Relaxed structures from a DFT study of C on O's site next to Mg on Hf's site in HfO2 (Pca21)

They can include metastable forms and reference structures, such as a clean host or a free molecule. Learned potentials proposed many of the starting structures, and made any amorphous part.

A periodic cell (CHf47MgO95, charge +4), relaxed in HSE06:
144
Lattice="-5.245 -10.0681 5.0615 -5.245 5.0341 -10.1229 5.245 -5.0341 -10.1229" pbc="T T T"
Hf -0.176 -1.087 -17.776
O -1.29 0.298 -16.546
O -1.357 -4.814 -16.44
O -3.022 -2.796 -15.742
O -0.877 -2.242 -15.713
Hf -2.426 -6.214 -15.184
Hf 0.304 -4.018 -15.154
Mg -2.582 0.055 -15.193
C -1.993 -2.443 -15.101
O -3.844 -5.243 -13.903
O -1.217 -4.833 -13.888
O -2.011 -2.239 -13.83
O -1.299 0.308 -13.817
O -4.544 -7.915 -13.372
O -1.906 -7.217 -13.379
O 0.695 -2.856 -13.402
O -4.505 -2.843 -13.392
Hf -0.12 -1.122 -12.686
Hf -2.782 -8.889 -12.63
Hf -5.417 -6.246 -12.637
Hf -0.183 -6.24 -12.612
Hf -2.837 -3.969 -12.593
Hf 2.459 -3.847 -12.626
Hf -2.542 1.479 -12.308
O -3.956 -0.125 -11.627
O -4.026 -10.304 -11.378
O -1.414 -9.878 -11.366
O -4.018 -5.231 -11.389
O 1.199 -5.218 -11.369
O -1.438 -4.892 -11.351
O 3.851 -4.884 -11.43
O -1.34 0.111 -11.336
O -0.803 -2.282 -11.064
O -3.325 -7.903 -10.851
O -3.411 -2.815 -10.94
O -5.932 -7.162 -10.815
O -0.709 -7.225 -10.83
O 1.904 -2.872 -10.837
O -5.999 -2.186 -10.733
O -3.388 2.227 -10.645
Hf -2.455 -11.256 -10.118
Hf -5.031 -8.865 -10.129
Hf 0.155 -8.893 -10.079
Hf -2.432 -6.24 -10.065
Hf 2.778 -6.197 -10.113
Hf -5.081 -3.893 -10.101
Hf 0.136 -3.857 -10.123
Hf -2.464 -1.201 -10.149
Hf -5.121 1.159 -10.137
O -3.88 -0.192 -8.954
O -3.86 -10.24 -8.863
O -3.836 -5.209 -8.858
O -6.478 -4.789 -8.861
O 4.016 -4.831 -8.923
O -6.499 0.195 -8.861
O -1.254 0.216 -8.881
O -1.227 -9.884 -8.836
O 1.403 -5.222 -8.808
O -1.205 -4.849 -8.827
O 0.712 -2.819 -8.351
O -1.895 -2.198 -8.416
O -1.914 -12.246 -8.301
O -4.507 -7.86 -8.326
O -1.875 -7.208 -8.288
O 3.348 -7.184 -8.302
O -7.139 -7.077 -8.343
O -4.528 -2.864 -8.322
O -7.193 -2.144 -8.256
O -4.608 2.16 -8.258
O 0.759 -7.883 -8.246
Hf 2.509 -8.923 -7.662
Hf -0.188 -1.117 -7.659
Hf -0.168 -11.234 -7.57
Hf -2.782 -8.877 -7.584
Hf -5.39 -6.153 -7.613
Hf -8.045 -3.868 -7.588
Hf -2.785 -3.857 -7.585
Hf 2.437 -3.819 -7.645
Hf -5.424 -1.199 -7.609
Hf -2.824 1.201 -7.645
Hf -0.147 -6.189 -7.53
O -3.969 -0.247 -6.374
O -1.41 0.229 -6.353
O -4.032 -10.276 -6.349
O 1.242 -10.125 -6.305
O -1.422 -9.89 -6.31
O -9.254 -5.238 -6.326
O -4.042 -5.246 -6.293
O -6.62 -4.831 -6.308
O -1.461 -4.842 -6.284
O 1.092 -5.143 -6.16
O -6.143 -7.371 -5.978
O -0.728 -2.125 -5.911
O -0.706 -12.23 -5.776
O -3.343 -7.888 -5.778
O -0.656 -7.254 -5.779
O -3.313 -2.857 -5.808
O -8.576 -2.842 -5.788
O -5.923 -2.146 -5.761
O -3.396 2.166 -5.795
O 1.976 -2.966 -5.688
Hf 0.179 -13.912 -5.088
Hf -2.461 -11.254 -5.07
Hf -5.054 -8.89 -5.06
Hf -2.427 -1.164 -5.108
Hf 0.101 -8.932 -4.992
Hf -2.41 -6.232 -5.016
Hf -7.67 -6.119 -5.002
Hf -5.024 -3.838 -5.044
Hf 0.005 -3.705 -5.035
O -3.859 -10.248 -3.826
O -1.224 -9.902 -3.791
O -9.101 -5.212 -3.79
O -3.734 -5.185 -3.765
O -0.963 -5.027 -3.785
O -6.414 -4.85 -3.78
O -3.812 -0.219 -3.793
O -1.219 0.123 -3.802
O -1.729 -2.361 -3.441
O -4.553 -7.873 -3.287
O -1.927 -12.226 -3.244
O -1.92 -7.269 -3.218
O -7.159 -7.176 -3.24
O 0.879 -3.007 -3.236
O -4.482 -2.837 -3.232
Hf -2.827 -8.924 -2.515
Hf -5.404 -6.213 -2.478
Hf -2.774 -3.846 -2.472
Hf -0.139 -1.217 -2.541
Hf -0.224 -6.352 -2.367
O -4.037 -10.294 -1.279
O -1.4 -9.859 -1.275
O -4.046 -5.215 -1.227
O -1.432 -4.897 -1.238
O -0.749 -2.214 -0.784
O -3.368 -7.914 -0.731
O -5.975 -7.212 -0.706
O -3.336 -2.857 -0.712
Hf -2.449 -11.222 -0.014
Hf -5.099 -8.913 0.012
Hf -2.524 -6.24 0.037
O -3.858 -10.279 1.26
O -3.859 -5.228 1.29
O -4.547 -7.9 1.813

A periodic cell (CHf47MgO95, charge +2), relaxed in HSE06:
144
Lattice="-5.245 -10.0681 5.0615 -5.245 5.0341 -10.1229 5.245 -5.0341 -10.1229" pbc="T T T"
Hf -0.123 -1.037 -17.873
O -1.345 -4.839 -16.462
O -1.319 0.088 -16.505
O -2.676 -2.663 -15.749
Hf -2.423 -6.206 -15.173
Mg -2.64 -0.608 -15.192
Hf 0.273 -4.027 -15.12
C -1.657 -2.732 -14.968
O -3.86 -5.263 -13.902
O -1.225 -4.896 -13.867
O -3.921 -0.122 -13.855
O -1.227 0.205 -13.895
O -1.895 -2.274 -13.764
O -4.544 -7.93 -13.368
O -1.922 -7.229 -13.376
O -4.496 -2.879 -13.368
O 0.702 -2.846 -13.396
Hf -0.125 -1.116 -12.655
Hf -2.777 -8.9 -12.637
Hf -5.441 -6.271 -12.624
Hf -0.174 -6.263 -12.599
Hf -2.854 -3.978 -12.571
Hf 2.453 -3.837 -12.643
Hf -2.81 1.194 -12.636
O -4.03 -10.31 -11.4
O -1.403 -9.883 -11.369
O -4.041 -5.238 -11.383
O 1.201 -5.211 -11.384
O -1.436 -4.903 -11.352
O 3.832 -4.815 -11.404
O -4.029 -0.189 -11.358
O -1.413 0.168 -11.39
O -0.778 -2.231 -10.991
O -3.346 -2.858 -10.884
O 1.899 -2.847 -10.86
O -3.331 -7.921 -10.842
O -5.956 -7.233 -10.834
O -0.699 -7.234 -10.809
O -5.957 -2.178 -10.848
O -3.332 2.181 -10.825
Hf -2.443 -11.25 -10.113
Hf -5.087 -8.93 -10.124
Hf 0.194 -8.906 -10.09
Hf -2.456 -6.253 -10.07
Hf 2.786 -6.194 -10.135
Hf -5.096 -3.857 -10.111
Hf 0.15 -3.853 -10.123
Hf -2.466 -1.17 -10.119
Hf -5.072 1.198 -10.118
O -3.832 -10.255 -8.862
O -3.834 -5.223 -8.859
O 1.416 -5.219 -8.865
O -6.461 -4.841 -8.855
O 4.021 -4.793 -8.926
O -6.463 0.198 -8.867
O -1.223 0.186 -8.87
O -1.198 -9.878 -8.836
O -1.207 -4.847 -8.846
O -3.843 -0.166 -8.849
O 0.723 -2.836 -8.354
O -1.9 -12.222 -8.297
O -4.523 -7.892 -8.318
O 0.788 -7.883 -8.26
O -7.167 -7.185 -8.289
O -1.888 -7.217 -8.286
O 3.388 -7.173 -8.294
O -4.522 -2.863 -8.323
O -7.141 -2.164 -8.324
O -1.901 -2.189 -8.349
O -4.566 2.188 -8.272
Hf 2.545 -8.907 -7.669
Hf -0.148 -11.209 -7.561
Hf -2.789 -8.885 -7.583
Hf -5.41 -6.209 -7.597
Hf -0.143 -6.191 -7.584
Hf -2.783 -3.873 -7.586
Hf 2.445 -3.873 -7.583
Hf -8.034 -3.847 -7.607
Hf -5.396 -1.191 -7.599
Hf -0.172 -1.163 -7.603
Hf -2.802 1.185 -7.592
O 1.151 -5.131 -6.36
O -4.048 -10.254 -6.331
O 1.254 -10.021 -6.29
O -1.432 -9.879 -6.297
O -9.263 -5.186 -6.338
O -4.034 -5.234 -6.328
O -1.428 -4.877 -6.318
O -6.648 -4.821 -6.326
O -3.964 -0.261 -6.332
O -1.408 0.206 -6.331
O -0.69 -12.185 -5.763
O -3.305 -7.907 -5.774
O -5.946 -7.201 -5.784
O -0.584 -7.212 -5.757
O -3.315 -2.89 -5.769
O -8.592 -2.784 -5.826
O -5.936 -2.16 -5.77
O -0.704 -2.169 -5.81
O -3.475 2.204 -5.785
O 1.951 -2.902 -5.747
Hf 0.179 -13.882 -5.105
Hf -7.673 -6.202 -5.079
Hf -5.067 -3.871 -5.06
Hf -2.418 -1.205 -5.067
Hf -2.481 -11.255 -5.044
Hf -5.08 -8.877 -5.047
Hf -2.451 -6.212 -5.05
Hf 0.131 -3.847 -5.031
Hf 0.062 -8.926 -4.948
O -3.844 -10.243 -3.8
O -1.238 -9.907 -3.767
O -9.085 -5.203 -3.835
O -3.84 -5.243 -3.795
O -6.463 -4.851 -3.791
O -1.251 -4.846 -3.789
O -3.835 -0.223 -3.774
O -1.227 0.193 -3.804
O -7.172 -7.201 -3.258
O -1.877 -7.245 -3.275
O 0.706 -2.805 -3.25
O -1.928 -12.246 -3.243
O -4.543 -7.894 -3.246
O -4.543 -2.885 -3.234
O -1.91 -2.177 -3.246
Hf -2.807 -8.893 -2.507
Hf -5.423 -6.207 -2.523
Hf -0.152 -6.192 -2.537
Hf -2.792 -3.867 -2.528
Hf -0.171 -1.148 -2.524
O -4.036 -10.269 -1.263
O -1.416 -9.896 -1.254
O -4.031 -5.227 -1.252
O -1.395 -4.841 -1.267
O -3.346 -7.891 -0.726
O -6.002 -7.23 -0.733
O -3.316 -2.866 -0.702
O -0.693 -2.132 -0.699
Hf -2.466 -11.251 0.021
Hf -5.084 -8.897 0.006
Hf -2.443 -6.22 -0.015
O -3.84 -10.229 1.259
O -3.814 -5.233 1.282
O -4.545 -7.87 1.814

A periodic cell (CHf47MgO95, charge +1, net moment 1 μB), relaxed in HSE06:
144
Lattice="-5.245 -10.0681 5.0615 -5.245 5.0341 -10.1229 5.245 -5.0341 -10.1229" pbc="T T T"
Hf -0.147 -1.048 -17.835
O -1.358 -4.868 -16.458
O -1.334 0.152 -16.514
O -2.807 -2.762 -15.729
Hf -2.417 -6.218 -15.164
Mg -2.617 -0.708 -15.208
Hf 0.221 -3.985 -15.119
C -1.619 -2.68 -15.034
O -3.828 -5.251 -13.899
O -1.195 -4.952 -13.856
O -3.913 -0.136 -13.874
O -1.24 0.219 -13.902
O -1.879 -2.319 -13.699
O -4.544 -7.921 -13.371
O -1.915 -7.257 -13.37
O 0.709 -2.852 -13.385
O -4.518 -2.886 -13.336
Hf -0.162 -1.134 -12.687
Hf -2.81 1.181 -12.652
Hf -2.785 -8.908 -12.635
Hf -0.162 -6.268 -12.598
Hf -5.426 -6.249 -12.628
Hf -2.81 -3.939 -12.605
Hf 2.451 -3.842 -12.647
O -4.042 -10.309 -11.391
O -1.408 -9.888 -11.371
O -4.035 -5.238 -11.379
O 1.208 -5.214 -11.38
O -1.428 -4.896 -11.354
O 3.833 -4.824 -11.403
O -4.031 -0.188 -11.363
O -1.42 0.167 -11.395
O -0.77 -2.222 -10.976
O -3.333 -2.858 -10.879
O 1.908 -2.852 -10.851
O -3.333 -7.923 -10.841
O -5.952 -7.213 -10.83
O -0.702 -7.233 -10.798
O -5.952 -2.17 -10.838
O -3.334 2.176 -10.825
Hf -2.451 -11.255 -10.113
Hf -5.102 -8.925 -10.125
Hf 0.193 -8.907 -10.085
Hf -2.461 -6.245 -10.08
Hf 2.786 -6.194 -10.131
Hf -5.082 -3.856 -10.122
Hf 0.153 -3.849 -10.126
Hf -2.463 -1.171 -10.118
Hf -5.074 1.194 -10.113
O -3.845 -10.258 -8.866
O -3.835 -5.224 -8.855
O 1.413 -5.218 -8.864
O -6.457 -4.837 -8.859
O 4.021 -4.804 -8.922
O -3.843 -0.166 -8.85
O -6.466 0.205 -8.855
O -1.215 0.181 -8.869
O -1.206 -9.878 -8.841
O -1.21 -4.843 -8.847
O 0.714 -2.831 -8.355
O -1.904 -12.227 -8.303
O -4.53 -7.893 -8.315
O -7.172 -7.184 -8.294
O -1.898 -7.213 -8.28
O 3.374 -7.171 -8.276
O -4.522 -2.862 -8.326
O -7.147 -2.166 -8.321
O -1.906 -2.185 -8.34
O -4.572 2.187 -8.266
O 0.771 -7.89 -8.244
Hf -0.151 -11.21 -7.565
Hf -2.795 -8.892 -7.585
Hf 2.531 -8.896 -7.619
Hf -5.415 -6.211 -7.598
Hf -0.146 -6.187 -7.582
Hf -8.031 -3.851 -7.602
Hf -2.786 -3.87 -7.585
Hf 2.445 -3.862 -7.581
Hf -5.399 -1.188 -7.594
Hf -0.172 -1.165 -7.596
Hf -2.812 1.185 -7.581
O 1.154 -5.125 -6.364
O -4.054 -10.262 -6.341
O 1.239 -10.1 -6.298
O -1.423 -9.875 -6.307
O -9.267 -5.198 -6.335
O -4.036 -5.236 -6.327
O -1.429 -4.875 -6.317
O -6.652 -4.837 -6.327
O -3.986 -0.25 -6.328
O -1.413 0.205 -6.329
O -0.693 -12.201 -5.772
O -3.305 -7.91 -5.773
O -5.948 -7.209 -5.784
O -3.318 -2.888 -5.769
O 1.935 -2.872 -5.762
O -8.582 -2.812 -5.81
O -5.939 -2.184 -5.781
O -0.711 -2.168 -5.804
O -3.447 2.197 -5.784
O -0.588 -7.205 -5.747
Hf 0.179 -13.891 -5.098
Hf -2.469 -11.247 -5.053
Hf -5.079 -8.891 -5.057
Hf -7.68 -6.212 -5.074
Hf -2.449 -6.216 -5.05
Hf -5.069 -3.879 -5.059
Hf -2.435 -1.194 -5.064
Hf 0.13 -8.907 -4.964
Hf 0.142 -3.851 -5.037
O -3.831 -10.241 -3.803
O -1.207 -9.892 -3.787
O -9.095 -5.217 -3.821
O -3.838 -5.247 -3.794
O -6.463 -4.863 -3.793
O -1.249 -4.84 -3.79
O -3.831 -0.215 -3.775
O -1.221 0.191 -3.804
O -7.174 -7.207 -3.253
O -1.889 -7.227 -3.264
O 0.704 -2.815 -3.25
O -1.923 -12.233 -3.244
O -4.544 -7.897 -3.25
O -4.538 -2.892 -3.24
O -1.916 -2.174 -3.241
Hf -2.8 -8.888 -2.516
Hf -5.421 -6.213 -2.522
Hf -0.151 -6.192 -2.538
Hf -2.791 -3.869 -2.528
Hf -0.173 -1.154 -2.525
O -4.036 -10.257 -1.266
O -1.413 -9.885 -1.264
O -4.033 -5.225 -1.252
O -1.397 -4.839 -1.262
O -3.342 -7.887 -0.727
O -5.991 -7.226 -0.728
O -3.322 -2.862 -0.702
O -0.698 -2.14 -0.697
Hf -2.46 -11.242 0.014
Hf -5.081 -8.894 0.007
Hf -2.443 -6.214 -0.005
O -3.838 -10.231 1.26
O -3.818 -5.225 1.285
O -4.542 -7.874 1.815

A periodic cell (CHf47MgO95, charge +4), relaxed in DD-r2SCAN (21.2% exact exchange):
144
Lattice="-5.2256 -10.0338 5.043 -5.2256 5.0169 -10.086 5.2256 -5.0169 -10.086" pbc="T T T"
Hf -0.174 -1.085 -17.705
O -1.282 0.299 -16.477
O -1.344 -4.79 -16.379
O -3.008 -2.79 -15.673
O -0.871 -2.225 -15.646
Hf -2.417 -6.191 -15.128
Hf 0.302 -4.005 -15.101
Mg -2.57 0.043 -15.132
C -1.984 -2.429 -15.035
O -3.832 -5.227 -13.85
O -1.217 -4.808 -13.838
O -2.002 -2.22 -13.768
O -1.296 0.314 -13.765
O -4.53 -7.894 -13.31
O -1.902 -7.185 -13.318
O 0.689 -2.853 -13.345
O -4.487 -2.834 -13.336
Hf -2.769 -8.86 -12.583
Hf -5.393 -6.222 -12.59
Hf -0.178 -6.217 -12.567
Hf 2.453 -3.836 -12.58
Hf -0.119 -1.119 -12.639
Hf -2.82 -3.955 -12.546
Hf -2.531 1.472 -12.262
O -3.93 -0.132 -11.586
O 3.847 -4.86 -11.385
O -4.004 -10.273 -11.335
O -1.398 -9.838 -11.324
O -3.993 -5.219 -11.346
O 1.205 -5.205 -11.327
O -1.423 -4.871 -11.31
O -1.327 0.114 -11.294
O -0.795 -2.272 -11.013
O -3.391 -2.812 -10.889
O -3.304 -7.883 -10.799
O -0.696 -7.193 -10.778
O -5.902 -7.132 -10.763
O 1.905 -2.869 -10.786
O -5.967 -2.17 -10.681
O -3.364 2.207 -10.59
Hf -2.443 -11.215 -10.08
Hf -5.013 -8.836 -10.089
Hf 2.769 -6.174 -10.074
Hf -5.06 -3.882 -10.063
Hf 0.138 -3.847 -10.084
Hf -2.453 -1.194 -10.111
Hf -5.102 1.155 -10.096
Hf 0.157 -8.864 -10.042
Hf -2.422 -6.217 -10.028
O 3.996 -4.808 -8.884
O -3.871 -0.198 -8.921
O -3.849 -10.21 -8.831
O -1.226 -9.844 -8.804
O -3.824 -5.195 -8.825
O 1.394 -5.209 -8.774
O -6.459 -4.767 -8.829
O -1.204 -4.827 -8.793
O -6.478 0.198 -8.828
O -1.252 0.22 -8.848
O -1.892 -2.183 -8.373
O -1.91 -12.196 -8.257
O -4.495 -7.84 -8.283
O 3.331 -7.154 -8.259
O -7.117 -7.044 -8.302
O -4.516 -2.861 -8.278
O 0.706 -2.816 -8.308
O 0.752 -7.862 -8.204
O -1.873 -7.176 -8.246
O -7.17 -2.13 -8.211
O -4.595 2.145 -8.213
Hf 2.501 -8.892 -7.631
Hf -2.768 -8.849 -7.555
Hf -5.367 -6.13 -7.583
Hf -8.012 -3.857 -7.559
Hf -2.772 -3.845 -7.556
Hf 2.43 -3.809 -7.611
Hf -5.4 -1.193 -7.581
Hf -0.184 -1.112 -7.629
Hf -2.809 1.197 -7.616
Hf -0.164 -11.193 -7.54
Hf -0.145 -6.166 -7.5
O -3.947 -0.248 -6.352
O -4.008 -10.247 -6.325
O 1.247 -10.096 -6.28
O -1.408 -9.851 -6.286
O -9.209 -5.228 -6.301
O -4.017 -5.233 -6.268
O -6.586 -4.808 -6.284
O -1.447 -4.819 -6.258
O -1.397 0.234 -6.329
O 1.095 -5.13 -6.135
O -6.112 -7.339 -5.944
O -0.716 -2.11 -5.876
O -3.293 -2.852 -5.775
O -8.536 -2.841 -5.753
O -3.376 2.155 -5.762
O -0.693 -12.181 -5.74
O -3.322 -7.868 -5.746
O -0.649 -7.222 -5.746
O 1.974 -2.96 -5.654
O -5.892 -2.129 -5.727
Hf 0.179 -13.868 -5.066
Hf -2.417 -1.158 -5.087
Hf -2.449 -11.215 -5.049
Hf -5.033 -8.862 -5.041
Hf 0.105 -8.901 -4.975
Hf -2.402 -6.209 -4.998
Hf -7.64 -6.098 -4.983
Hf -5.005 -3.825 -5.024
Hf 0.008 -3.693 -5.014
O -3.847 -10.218 -3.812
O -1.221 -9.861 -3.777
O -9.071 -5.199 -3.775
O -0.972 -4.998 -3.762
O -6.395 -4.827 -3.765
O -3.805 -0.225 -3.779
O -1.222 0.132 -3.785
O -3.728 -5.175 -3.749
O -1.726 -2.344 -3.416
O -4.538 -7.853 -3.263
O -1.925 -12.177 -3.217
O -1.916 -7.237 -3.195
O -7.135 -7.143 -3.214
O 0.873 -3 -3.21
O -4.468 -2.836 -3.208
Hf -2.813 -8.895 -2.506
Hf -5.379 -6.188 -2.469
Hf -2.757 -3.839 -2.464
Hf -0.136 -1.209 -2.53
Hf -0.221 -6.328 -2.355
O -4.013 -10.262 -1.274
O -1.385 -9.82 -1.27
O -4.021 -5.203 -1.222
O -1.417 -4.875 -1.229
O -0.736 -2.197 -0.766
O -3.345 -7.895 -0.715
O -5.943 -7.179 -0.69
O -3.312 -2.855 -0.697
Hf -2.439 -11.182 -0.013
Hf -5.079 -8.882 0.013
Hf -2.513 -6.217 0.041
O -3.85 -10.249 1.255
O -3.848 -5.214 1.287
O -4.534 -7.88 1.82

A periodic cell (CHf47MgO95, charge +2), relaxed in DD-r2SCAN (21.2% exact exchange):
144
Lattice="-5.2256 -10.0338 5.043 -5.2256 5.0169 -10.086 5.2256 -5.0169 -10.086" pbc="T T T"
Hf -0.124 -1.038 -17.805
O -1.335 -4.815 -16.403
O -1.312 0.087 -16.442
O -2.695 -2.667 -15.675
Hf -2.418 -6.183 -15.119
Hf 0.268 -4.012 -15.07
Mg -2.631 -0.605 -15.138
C -1.665 -2.715 -14.911
O -3.848 -5.246 -13.851
O -1.227 -4.871 -13.819
O -3.91 -0.129 -13.809
O -1.231 0.207 -13.847
O -1.894 -2.263 -13.704
O -4.533 -7.908 -13.309
O -1.922 -7.196 -13.316
O -4.485 -2.875 -13.305
O 0.692 -2.843 -13.34
Hf -2.767 -8.871 -12.593
Hf -5.419 -6.245 -12.58
Hf -0.173 -6.238 -12.556
Hf 2.444 -3.826 -12.599
Hf -0.127 -1.112 -12.611
Hf -2.799 1.187 -12.591
Hf -2.839 -3.964 -12.525
O -4.01 -10.281 -11.361
O 3.825 -4.792 -11.362
O -1.391 -9.843 -11.329
O -4.017 -5.228 -11.341
O 1.205 -5.198 -11.345
O -1.422 -4.881 -11.312
O -4.007 -0.194 -11.318
O -1.401 0.173 -11.349
O -0.773 -2.219 -10.943
O -3.312 -7.903 -10.791
O -5.929 -7.203 -10.786
O -0.69 -7.201 -10.759
O -3.328 -2.856 -10.832
O 1.898 -2.844 -10.811
O -5.928 -2.163 -10.796
O -3.313 2.166 -10.773
Hf -2.434 -11.208 -10.077
Hf -5.07 -8.9 -10.087
Hf 0.191 -8.878 -10.056
Hf 2.775 -6.171 -10.099
Hf -5.078 -3.847 -10.075
Hf 0.149 -3.842 -10.087
Hf -2.457 -1.164 -10.081
Hf -5.054 1.191 -10.082
Hf -2.448 -6.229 -10.035
O 3.999 -4.773 -8.89
O -3.825 -10.225 -8.832
O -1.201 -9.839 -8.806
O -3.828 -5.211 -8.827
O 1.403 -5.206 -8.835
O -6.445 -4.82 -8.825
O -1.21 -4.826 -8.815
O -3.836 -0.171 -8.818
O -6.445 0.201 -8.836
O -1.224 0.191 -8.837
O -1.9 -12.173 -8.256
O -4.514 -7.873 -8.277
O 3.366 -7.144 -8.251
O -4.512 -2.86 -8.281
O 0.715 -2.833 -8.313
O -1.899 -2.175 -8.307
O -7.122 -2.149 -8.28
O 0.775 -7.864 -8.218
O -7.147 -7.154 -8.248
O -1.889 -7.184 -8.244
O -4.556 2.172 -8.23
Hf -2.778 -8.857 -7.556
Hf 2.531 -8.877 -7.639
Hf -5.39 -6.186 -7.569
Hf -0.143 -6.168 -7.557
Hf -2.772 -3.861 -7.558
Hf 2.437 -3.862 -7.556
Hf -8.004 -3.837 -7.58
Hf -5.376 -1.185 -7.572
Hf -0.17 -1.158 -7.574
Hf -2.79 1.18 -7.566
Hf -0.148 -11.169 -7.533
O -4.026 -10.226 -6.31
O 1.256 -10 -6.267
O -1.417 -9.838 -6.277
O -9.222 -5.176 -6.316
O -4.012 -5.221 -6.305
O 1.152 -5.119 -6.339
O -1.417 -4.853 -6.295
O -6.616 -4.799 -6.305
O -3.945 -0.261 -6.31
O -1.397 0.211 -6.309
O -5.918 -7.169 -5.752
O -8.554 -2.785 -5.793
O -0.695 -2.154 -5.776
O -3.455 2.192 -5.754
O -0.681 -12.137 -5.73
O -3.288 -7.887 -5.742
O -0.58 -7.178 -5.724
O -3.297 -2.885 -5.737
O 1.949 -2.899 -5.714
O -5.908 -2.144 -5.737
Hf 0.177 -13.838 -5.085
Hf -7.647 -6.178 -5.062
Hf -2.47 -11.213 -5.027
Hf -5.061 -8.848 -5.03
Hf -2.443 -6.189 -5.032
Hf -5.049 -3.859 -5.042
Hf 0.13 -3.838 -5.014
Hf -2.411 -1.199 -5.047
Hf 0.069 -8.892 -4.934
O -3.835 -10.213 -3.787
O -1.236 -9.865 -3.757
O -9.057 -5.19 -3.823
O -3.833 -5.23 -3.782
O -6.447 -4.828 -3.779
O -1.253 -4.823 -3.776
O -3.83 -0.227 -3.764
O -1.231 0.199 -3.791
O -1.877 -7.211 -3.251
O -1.927 -12.196 -3.22
O -4.532 -7.874 -3.223
O -7.152 -7.169 -3.236
O -4.533 -2.882 -3.21
O 0.696 -2.806 -3.225
O -1.911 -2.16 -3.221
Hf -2.795 -8.864 -2.499
Hf -5.402 -6.184 -2.515
Hf -0.152 -6.169 -2.528
Hf -2.781 -3.856 -2.519
Hf -0.169 -1.143 -2.515
O -4.013 -10.239 -1.259
O -1.402 -9.857 -1.252
O -1.383 -4.819 -1.263
O -4.009 -5.215 -1.249
O -3.327 -7.873 -0.71
O -5.972 -7.197 -0.719
O -3.297 -2.863 -0.686
O -0.684 -2.116 -0.682
Hf -2.457 -11.211 0.019
Hf -5.066 -8.868 0.005
Hf -2.435 -6.197 -0.014
O -3.834 -10.201 1.253
O -3.808 -5.219 1.277
O -4.535 -7.851 1.819
